Relaxed crystal structures

KYMn2Te4 (Cm), relaxed in r2SCAN:
{"group": "Cm", "cell": {"a": 7.771, "b": 4.332, "c": 15.744, "beta": 101.44}, "sites": [["K", "2a", 0, 0, 0], ["Y", "2a", 0.4495, 0, 0.2693], ["Mn", "2a", 0.2246, 0, 0.5565], ["Mn", "2a", 0.5546, 0, 0.7678], ["Te", "2a", 0.1648, 0, 0.3812], ["Te", "2a", 0.2643, 0, 0.8427], ["Te", "2a", 0.7342, 0, 0.1564], ["Te", "2a", 0.9262, 0, 0.6231]]}

KLuMn2Te4 (Cm), relaxed in r2SCAN:
{"group": "Cm", "cell": {"a": 7.693, "b": 4.3, "c": 15.719, "beta": 101.42}, "sites": [["K", "2a", 0, 0, 0], ["Lu", "2a", 0.4489, 0, 0.2678], ["Mn", "2a", 0.2224, 0, 0.5519], ["Mn", "2a", 0.5536, 0, 0.7655], ["Te", "2a", 0.1627, 0, 0.3763], ["Te", "2a", 0.2636, 0, 0.842], ["Te", "2a", 0.7351, 0, 0.1581], ["Te", "2a", 0.925, 0, 0.621]]}

K2La2MnTe5 (Cm), relaxed in r2SCAN:
{"group": "Cm", "cell": {"a": 8.094, "b": 4.6, "c": 40.107, "beta": 94.4}, "sites": [["K", "2a", 0, 0, 0], ["K", "2a", 0.7525, 0, 0.2071], ["K", "2a", 0.5045, 0, 0.4141], ["K", "2a", 0.2566, 0, 0.6212], ["La", "2a", 0.3764, 0, 0.1035], ["La", "2a", 0.1285, 0, 0.3106], ["La", "2a", 0.8805, 0, 0.5176], ["La", "2a", 0.6329, 0, 0.7247], ["Mn", "2a", 0.3358, 0, 0.8376], ["Mn", "2a", 0.6193, 0, 0.9146], ["Te", "2a", 0.6908, 0, 0.0581], ["Te", "2a", 0.062, 0, 0.149], ["Te", "2a", 0.4429, 0, 0.2651], ["Te", "2a", 0.8141, 0, 0.3561], ["Te", "2a", 0.1949, 0, 0.4722], ["Te", "2a", 0.5661, 0, 0.5631], ["Te", "2a", 0.9471, 0, 0.6792], ["Te", "2a", 0.3187, 0, 0.7695], ["Te", "2a", 0.0159, 0, 0.8583], ["Te", "2a", 0.3086, 0, 0.9405]]}

K2La2MnTe5 (Cm), relaxed in r2SCAN:
{"group": "Cm", "cell": {"a": 8.084, "b": 4.596, "c": 40.658, "beta": 98.73}, "sites": [["K", "2a", 0, 0, 0], ["K", "2a", 0.4843, 0, 0.2063], ["K", "2a", 0.9685, 0, 0.4125], ["K", "2a", 0.4527, 0, 0.6188], ["La", "2a", 0.7422, 0, 0.1032], ["La", "2a", 0.2264, 0, 0.3094], ["La", "2a", 0.7106, 0, 0.5156], ["La", "2a", 0.1947, 0, 0.7219], ["Mn", "2a", 0.6059, 0, 0.8342], ["Mn", "2a", 0.915, 0, 0.9103], ["Te", "2a", 0.3758, 0, 0.0578], ["Te", "2a", 0.1085, 0, 0.1485], ["Te", "2a", 0.86, 0, 0.264], ["Te", "2a", 0.5927, 0, 0.3547], ["Te", "2a", 0.3442, 0, 0.4703], ["Te", "2a", 0.0769, 0, 0.5609], ["Te", "2a", 0.8284, 0, 0.6765], ["Te", "2a", 0.5602, 0, 0.7663], ["Te", "2a", 0.2939, 0, 0.8551], ["Te", "2a", 0.6166, 0, 0.9375]]}

K2Bi2MnTe5 (Cm), relaxed in r2SCAN:
{"group": "Cm", "cell": {"a": 7.863, "b": 4.472, "c": 40.955, "beta": 98.52}, "sites": [["K", "2a", 0, 0, 0], ["K", "2a", 0.4849, 0, 0.2061], ["K", "2a", 0.9697, 0, 0.4121], ["K", "2a", 0.4544, 0, 0.6181], ["Bi", "2a", 0.7426, 0, 0.1031], ["Bi", "2a", 0.2273, 0, 0.3091], ["Bi", "2a", 0.712, 0, 0.5151], ["Bi", "2a", 0.1976, 0, 0.7214], ["Mn", "2a", 0.6087, 0, 0.8315], ["Mn", "2a", 0.9177, 0, 0.9098], ["Te", "2a", 0.3769, 0, 0.059], ["Te", "2a", 0.1082, 0, 0.1472], ["Te", "2a", 0.8617, 0, 0.265], ["Te", "2a", 0.593, 0, 0.3532], ["Te", "2a", 0.3464, 0, 0.471], ["Te", "2a", 0.0777, 0, 0.5592], ["Te", "2a", 0.8313, 0, 0.6771], ["Te", "2a", 0.5618, 0, 0.7644], ["Te", "2a", 0.2983, 0, 0.8547], ["Te", "2a", 0.6178, 0, 0.9379]]}

K9Mn2As2F7 (I4/mmm), relaxed in r2SCAN:
{"group": "I4/mmm", "cell": {"a": 3.992, "c": 53.775}, "sites": [["K", "2b", 0, 0, 0.5], ["K", "4e", 0, 0, 0.0485], ["K", "4e", 0, 0, 0.4032], ["K", "4e", 0, 0, 0.1454], ["K", "4e", 0, 0, 0.3057], ["Mn", "4d", 0, 0.5, 0.25], ["As", "4e", 0, 0, 0.2213], ["F", "2a", 0, 0, 0], ["F", "4e", 0, 0, 0.4516], ["F", "4e", 0, 0, 0.0972], ["F", "4e", 0, 0, 0.3552]]}
